Relaxed point defects in ZnP2 (P21/c)

Each is one defect in a periodic cell, named by the atoms that it adds and removes. Nearby atoms may have rearranged, and its site needn't be the most stable one. Unless it was free, the lattice is the bulk crystal's, which may come from another functional.

One Zn vacancy (P48Zn23), relaxed in r2SCAN:
71
Lattice="1.611 7.2639 -7.3591 -8.8106 7.2639 -0.0008 10.4216 21.7918 -7.3584" pbc="T T T"
P 9.854 29.178 -14.227
Zn 11.141 27.208 -13.902
P 6.14 28.521 -13.127
Zn 8.074 29.743 -12.698
P 8.272 24.898 -12.601
P 3.249 27.27 -11.808
Zn 3.282 30.861 -11.749
P 4.634 28.937 -11.558
P 4.584 25.561 -11.476
P 0.247 25.282 -10.622
P 9.059 25.312 -10.557
P 0.179 21.909 -10.521
P 8.978 21.923 -10.455
Zn 1.54 20.002 -10.3
P 1.58 23.574 -10.297
Zn 1.51 27.257 -10.253
P 10.359 23.585 -10.142
P 5.399 18.733 -9.488
Zn -3.309 21.104 -9.477
Zn 5.514 21.117 -9.383
P 5.363 25.948 -9.426
Zn -1.492 17.45 -9.031
P -1.349 22.321 -8.965
Zn -1.497 24.731 -9.016
Zn 7.327 24.733 -8.974
P 7.456 22.337 -8.907
Zn 2.571 16.357 -8.297
P 2.458 19.922 -8.152
P 2.467 12.671 -8.129
Zn 2.479 23.625 -8.137
P 2.447 27.208 -8.121
Zn 2.49 9.081 -7.949
P -4.949 18.275 -7.863
P 3.887 18.278 -7.924
P 3.831 25.534 -7.883
P 3.802 14.382 -7.821
P 3.757 21.656 -7.808
P -0.535 14.657 -6.964
P -0.619 18.038 -6.864
P -0.563 21.92 -6.919
P -0.604 10.742 -6.752
P 8.174 18.039 -6.81
P 0.8 16.373 -6.693
Zn 0.737 12.683 -6.556
Zn 0.723 19.95 -6.596
P 0.753 23.638 -6.55
P 0.721 9.071 -6.294
P 4.579 14.006 -5.765
Zn -4.136 11.588 -5.707
P -4.241 13.961 -5.72
Zn 4.698 18.85 -5.713
Zn 4.668 11.582 -5.648
Zn -2.293 15.214 -5.354
P -2.209 10.362 -5.287
Zn 6.521 15.232 -5.314
P -2.148 17.624 -5.304
Zn 1.711 16.326 -4.515
P 1.708 12.73 -4.442
P -7.113 12.793 -4.443
P -5.797 14.526 -4.255
P 3.062 14.437 -4.218
P 2.93 10.946 -4.103
P -5.851 11.025 -4.11
P -1.346 10.752 -3.287
P -1.409 7.391 -3.194
P 0.022 9.065 -3.168
Zn -0.054 5.486 -2.917
P -5.05 11.414 -2.086
Zn -4.916 6.566 -2.027
P -2.943 7.788 -1.636
P -6.63 7.116 -0.403
